Relaxed structures: KRbMg3GeP4

A uniaxial stress strained KRbMg3GeP4 along [001]. Positive strain is tensile. Indices refer to the conventional cell of the ordered crystal (P2). The atoms and the rest of the lattice relaxed, so that the only stress is the imposed one.

KRbMg3GeP4 (P2), relaxed in HSE06 (our DFT code):
{"group": "P2", "cell": {"a": 5.971, "b": 5.982, "c": 7.656, "beta": 111.51}, "sites": [["Ge", "1a", 0, 0.4974, 0], ["K", "1b", 0, 0.2768, 0.5], ["Mg", "1a", 0, 0.9975, 0], ["Mg", "1c", 0.5, 0.4973, 0], ["Mg", "1c", 0.5, 0.9975, 0], ["P", "2e", 0.1382, 0.7281, 0.804], ["P", "2e", 0.3227, 0.2664, 0.1963], ["Rb", "1d", 0.5, 0.7446, 0.5]]}

KRbMg3GeP4 (P2), relaxed in LDA (CP2K):
{"group": "P2", "cell": {"a": 5.904, "b": 5.91, "c": 7.389, "beta": 112.12}, "sites": [["Ge", "1a", 0, 0.4981, 0], ["K", "1b", 0, 0.2693, 0.5], ["Mg", "1a", 0, 0.9988, 0], ["Mg", "1c", 0.5, 0.4991, 0], ["Mg", "1c", 0.5, 0.9991, 0], ["P", "2e", 0.1298, 0.7266, 0.7912], ["P", "2e", 0.3273, 0.2687, 0.209], ["Rb", "1d", 0.5, 0.745, 0.5]]}

KRbMg3GeP4 (P2), -2.4% uniaxial strain along [001], relaxed in HSE06 (our DFT code):
{"group": "P2", "cell": {"a": 5.984, "b": 5.989, "c": 7.473, "beta": 110.22}, "sites": [["Ge", "1a", 0, 0.4978, 0], ["K", "1b", 0, 0.2734, 0.5], ["Mg", "1a", 0, 0.998, 0], ["Mg", "1c", 0.5, 0.4982, 0], ["Mg", "1c", 0.5, 0.9982, 0], ["P", "2e", 0.1441, 0.7286, 0.802], ["P", "2e", 0.3168, 0.2669, 0.198], ["Rb", "1d", 0.5, 0.7435, 0.5]]}

KRbMg3GeP4 (P2), -2.4% uniaxial strain along [001], relaxed in PBEsol (our DFT code):
{"group": "P2", "cell": {"a": 5.955, "b": 5.96, "c": 7.327, "beta": 111.18}, "sites": [["Ge", "1a", 0, 0.4984, 0], ["K", "1b", 0, 0.2687, 0.5], ["Mg", "1a", 0, 0.9984, 0], ["Mg", "1c", 0.5, 0.4986, 0], ["Mg", "1c", 0.5, 0.9985, 0], ["P", "2e", 0.1385, 0.7296, 0.7939], ["P", "2e", 0.3236, 0.2666, 0.206], ["Rb", "1d", 0.5, 0.7452, 0.5]]}

KRbMg3GeP4 (P2), -2.4% uniaxial strain along [001], relaxed in r2SCAN (our DFT code):
{"group": "P2", "cell": {"a": 5.982, "b": 5.987, "c": 7.437, "beta": 110.72}, "sites": [["Ge", "1a", 0, 0.4981, 0], ["K", "1b", 0, 0.2705, 0.5], ["Mg", "1a", 0, 0.9981, 0], ["Mg", "1c", 0.5, 0.4982, 0], ["Mg", "1c", 0.5, 0.9983, 0], ["P", "2e", 0.1427, 0.7294, 0.8004], ["P", "2e", 0.3198, 0.2662, 0.1996], ["Rb", "1d", 0.5, 0.7456, 0.5]]}

KRbMg3GeP4 (P2), -2.4% uniaxial strain along [001], relaxed in LDA (CP2K):
{"group": "P2", "cell": {"a": 5.918, "b": 5.92, "c": 7.209, "beta": 111.24}, "sites": [["Ge", "1a", 0, 0.4985, 0], ["K", "1b", 0, 0.2696, 0.5], ["Mg", "1a", 0, 0.9991, 0], ["Mg", "1c", 0.5, 0.4971, 0], ["Mg", "1c", 0.5, 0.9964, 0], ["P", "2e", 0.1344, 0.7271, 0.7889], ["P", "2e", 0.3231, 0.2689, 0.2114], ["Rb", "1d", 0.5, 0.7471, 0.5]]}

KRbMg3GeP4 (P2), -1.2% uniaxial strain along [001], relaxed in HSE06 (our DFT code):
{"group": "P2", "cell": {"a": 5.976, "b": 5.985, "c": 7.564, "beta": 110.83}, "sites": [["Ge", "1a", 0, 0.4976, 0], ["K", "1b", 0, 0.275, 0.5], ["Mg", "1a", 0, 0.9978, 0], ["Mg", "1c", 0.5, 0.4978, 0], ["Mg", "1c", 0.5, 0.9978, 0], ["P", "2e", 0.1413, 0.7284, 0.803], ["P", "2e", 0.3196, 0.2667, 0.1972], ["Rb", "1d", 0.5, 0.7439, 0.5]]}

KRbMg3GeP4 (P2), -1.2% uniaxial strain along [001], relaxed in PBEsol (our DFT code):
{"group": "P2", "cell": {"a": 5.947, "b": 5.955, "c": 7.418, "beta": 111.62}, "sites": [["Ge", "1a", 0, 0.4982, 0], ["K", "1b", 0, 0.2703, 0.5], ["Mg", "1a", 0, 0.9982, 0], ["Mg", "1c", 0.5, 0.4982, 0], ["Mg", "1c", 0.5, 0.9982, 0], ["P", "2e", 0.1364, 0.7293, 0.7951], ["P", "2e", 0.3257, 0.2665, 0.205], ["Rb", "1d", 0.5, 0.7454, 0.5]]}

KRbMg3GeP4 (P2), -1.2% uniaxial strain along [001], relaxed in r2SCAN (our DFT code):
{"group": "P2", "cell": {"a": 5.974, "b": 5.982, "c": 7.529, "beta": 111.22}, "sites": [["Ge", "1a", 0, 0.498, 0], ["K", "1b", 0, 0.2719, 0.5], ["Mg", "1a", 0, 0.9979, 0], ["Mg", "1c", 0.5, 0.4978, 0], ["Mg", "1c", 0.5, 0.998, 0], ["P", "2e", 0.1403, 0.7292, 0.8015], ["P", "2e", 0.3222, 0.266, 0.1987], ["Rb", "1d", 0.5, 0.7458, 0.5]]}

KRbMg3GeP4 (P2), -1.2% uniaxial strain along [001], relaxed in LDA (CP2K):
{"group": "P2", "cell": {"a": 5.909, "b": 5.914, "c": 7.298, "beta": 111.63}, "sites": [["Ge", "1a", 0, 0.4983, 0], ["K", "1b", 0, 0.2676, 0.5], ["Mg", "1a", 0, 0.999, 0], ["Mg", "1c", 0.5, 0.4993, 0], ["Mg", "1c", 0.5, 0.9998, 0], ["P", "2e", 0.1321, 0.7269, 0.7899], ["P", "2e", 0.3251, 0.2688, 0.2102], ["Rb", "1d", 0.5, 0.7448, 0.5]]}

KRbMg3GeP4 (P2), +1.2% uniaxial strain along [001], relaxed in HSE06 (our DFT code):
{"group": "P2", "cell": {"a": 5.969, "b": 5.979, "c": 7.747, "beta": 112.27}, "sites": [["Ge", "1a", 0, 0.4971, 0], ["K", "1b", 0, 0.2791, 0.5], ["Mg", "1a", 0, 0.9971, 0], ["Mg", "1c", 0.5, 0.4967, 0], ["Mg", "1c", 0.5, 0.9971, 0], ["P", "2e", 0.1349, 0.7276, 0.8051], ["P", "2e", 0.3262, 0.2661, 0.1955], ["Rb", "1d", 0.5, 0.7455, 0.5]]}

KRbMg3GeP4 (P2), +1.2% uniaxial strain along [001], relaxed in PBEsol (our DFT code):
{"group": "P2", "cell": {"a": 5.94, "b": 5.946, "c": 7.598, "beta": 112.71}, "sites": [["Ge", "1a", 0, 0.4979, 0], ["K", "1b", 0, 0.2737, 0.5], ["Mg", "1a", 0, 0.9976, 0], ["Mg", "1c", 0.5, 0.4973, 0], ["Mg", "1c", 0.5, 0.9976, 0], ["P", "2e", 0.1315, 0.7288, 0.7976], ["P", "2e", 0.3307, 0.2661, 0.2028], ["Rb", "1d", 0.5, 0.7461, 0.5]]}

KRbMg3GeP4 (P2), +1.2% uniaxial strain along [001], relaxed in r2SCAN (our DFT code):
{"group": "P2", "cell": {"a": 5.967, "b": 5.974, "c": 7.711, "beta": 112.44}, "sites": [["Ge", "1a", 0, 0.4976, 0], ["K", "1b", 0, 0.2753, 0.5], ["Mg", "1a", 0, 0.9974, 0], ["Mg", "1c", 0.5, 0.497, 0], ["Mg", "1c", 0.5, 0.9974, 0], ["P", "2e", 0.1349, 0.7287, 0.8037], ["P", "2e", 0.3277, 0.2657, 0.1968], ["Rb", "1d", 0.5, 0.7466, 0.5]]}

KRbMg3GeP4 (P2), +1.2% uniaxial strain along [001], relaxed in LDA (CP2K):
{"group": "P2", "cell": {"a": 5.9, "b": 5.904, "c": 7.476, "beta": 112.62}, "sites": [["Ge", "1a", 0, 0.498, 0], ["K", "1b", 0, 0.2702, 0.5], ["Mg", "1a", 0, 0.9987, 0], ["Mg", "1c", 0.5, 0.4995, 0], ["Mg", "1c", 0.5, 0.9994, 0], ["P", "2e", 0.1274, 0.7265, 0.7924], ["P", "2e", 0.3298, 0.2685, 0.2079], ["Rb", "1d", 0.5, 0.7442, 0.5]]}

KRbMg3GeP4 (P2), +2.4% uniaxial strain along [001], relaxed in HSE06 (our DFT code):
{"group": "P2", "cell": {"a": 5.971, "b": 5.976, "c": 7.771, "beta": 111.89}, "sites": [["Ge", "1a", 0, 0.5033, 0], ["K", "1d", 0.5, 0.7183, 0.5], ["Mg", "1a", 0, 0.0034, 0], ["Mg", "1c", 0.5, 0.0034, 0], ["Mg", "1c", 0.5, 0.5039, 0], ["P", "2e", 0.1353, 0.7344, 0.8054], ["P", "2e", 0.3253, 0.2729, 0.1939], ["Rb", "1b", 0, 0.2532, 0.5]]}

KRbMg3GeP4 (P2), +2.4% uniaxial strain along [001], relaxed in PBEsol (our DFT code):
{"group": "P2", "cell": {"a": 5.94, "b": 5.942, "c": 7.629, "beta": 112.29}, "sites": [["Ge", "1a", 0, 0.5024, 0], ["K", "1d", 0.5, 0.7243, 0.5], ["Mg", "1a", 0, 0.0027, 0], ["Mg", "1c", 0.5, 0.0027, 0], ["Mg", "1c", 0.5, 0.5032, 0], ["P", "2e", 0.1318, 0.7342, 0.7982], ["P", "2e", 0.3299, 0.2716, 0.2012], ["Rb", "1b", 0, 0.2532, 0.5]]}

KRbMg3GeP4 (P2), +2.4% uniaxial strain along [001], relaxed in r2SCAN (our DFT code):
{"group": "P2", "cell": {"a": 5.968, "b": 5.97, "c": 7.741, "beta": 112.04}, "sites": [["Ge", "1a", 0, 0.5027, 0], ["K", "1d", 0.5, 0.7227, 0.5], ["Mg", "1a", 0, 0.0029, 0], ["Mg", "1c", 0.5, 0.003, 0], ["Mg", "1c", 0.5, 0.5034, 0], ["P", "2e", 0.1351, 0.7346, 0.8042], ["P", "2e", 0.3271, 0.2717, 0.1952], ["Rb", "1b", 0, 0.2528, 0.5]]}

KRbMg3GeP4 (P2), +2.4% uniaxial strain along [001], relaxed in LDA (CP2K):
{"group": "P2", "cell": {"a": 5.899, "b": 5.902, "c": 7.536, "beta": 112.74}, "sites": [["Ge", "1a", 0, 0.502, 0], ["K", "1d", 0.5, 0.7232, 0.5], ["Mg", "1a", 0, 0.0009, 0], ["Mg", "1c", 0.5, 0.0054, 0], ["Mg", "1c", 0.5, 0.5051, 0], ["P", "2e", 0.1252, 0.7318, 0.7927], ["P", "2e", 0.3311, 0.274, 0.2059], ["Rb", "1b", 0, 0.2518, 0.5]]}

KRbMg3GeP4 (P2), +2.4% uniaxial strain along [001], other dimensions held, relaxed in HSE06 (our DFT code):
{"group": "P2", "cell": {"a": 5.991, "b": 5.982, "c": 7.84, "beta": 111.99}, "sites": [["Ge", "1a", 0, 0.4966, 0], ["K", "1b", 0, 0.2822, 0.5], ["Mg", "1a", 0, 0.9967, 0], ["Mg", "1c", 0.5, 0.4964, 0], ["Mg", "1c", 0.5, 0.9967, 0], ["P", "2e", 0.1362, 0.727, 0.8076], ["P", "2e", 0.3244, 0.266, 0.1929], ["Rb", "1d", 0.5, 0.7453, 0.5]]}

KRbMg3GeP4 (P2), +2.4% uniaxial strain along [001], other dimensions held, relaxed in PBEsol (our DFT code):
{"group": "P2", "cell": {"a": 5.962, "b": 5.95, "c": 7.688, "beta": 112.62}, "sites": [["Ge", "1a", 0, 0.4975, 0], ["K", "1b", 0, 0.2763, 0.5], ["Mg", "1a", 0, 0.9974, 0], ["Mg", "1c", 0.5, 0.497, 0], ["Mg", "1c", 0.5, 0.9973, 0], ["P", "2e", 0.1321, 0.7282, 0.8001], ["P", "2e", 0.3296, 0.2661, 0.2003], ["Rb", "1d", 0.5, 0.7458, 0.5]]}

KRbMg3GeP4 (P2), +2.4% uniaxial strain along [001], other dimensions held, relaxed in r2SCAN (our DFT code):
{"group": "P2", "cell": {"a": 5.99, "b": 5.978, "c": 7.803, "beta": 112.28}, "sites": [["Ge", "1a", 0, 0.4972, 0], ["K", "1b", 0, 0.2781, 0.5], ["Mg", "1a", 0, 0.9971, 0], ["Mg", "1c", 0.5, 0.4967, 0], ["Mg", "1c", 0.5, 0.9971, 0], ["P", "2e", 0.1357, 0.7281, 0.8061], ["P", "2e", 0.3265, 0.2657, 0.1944], ["Rb", "1d", 0.5, 0.7462, 0.5]]}

KRbMg3GeP4 (P2), +2.4% uniaxial strain along [001], other dimensions held, relaxed in LDA (CP2K):
{"group": "P2", "cell": {"a": 5.923, "b": 5.909, "c": 7.564, "beta": 112.56}, "sites": [["Ge", "1a", 0, 0.4978, 0], ["K", "1b", 0, 0.2783, 0.5], ["Mg", "1a", 0, 0.9989, 0], ["Mg", "1c", 0.5, 0.4946, 0], ["Mg", "1c", 0.5, 0.9946, 0], ["P", "2e", 0.1285, 0.7256, 0.7954], ["P", "2e", 0.3286, 0.2684, 0.2058], ["Rb", "1d", 0.5, 0.7478, 0.5]]}
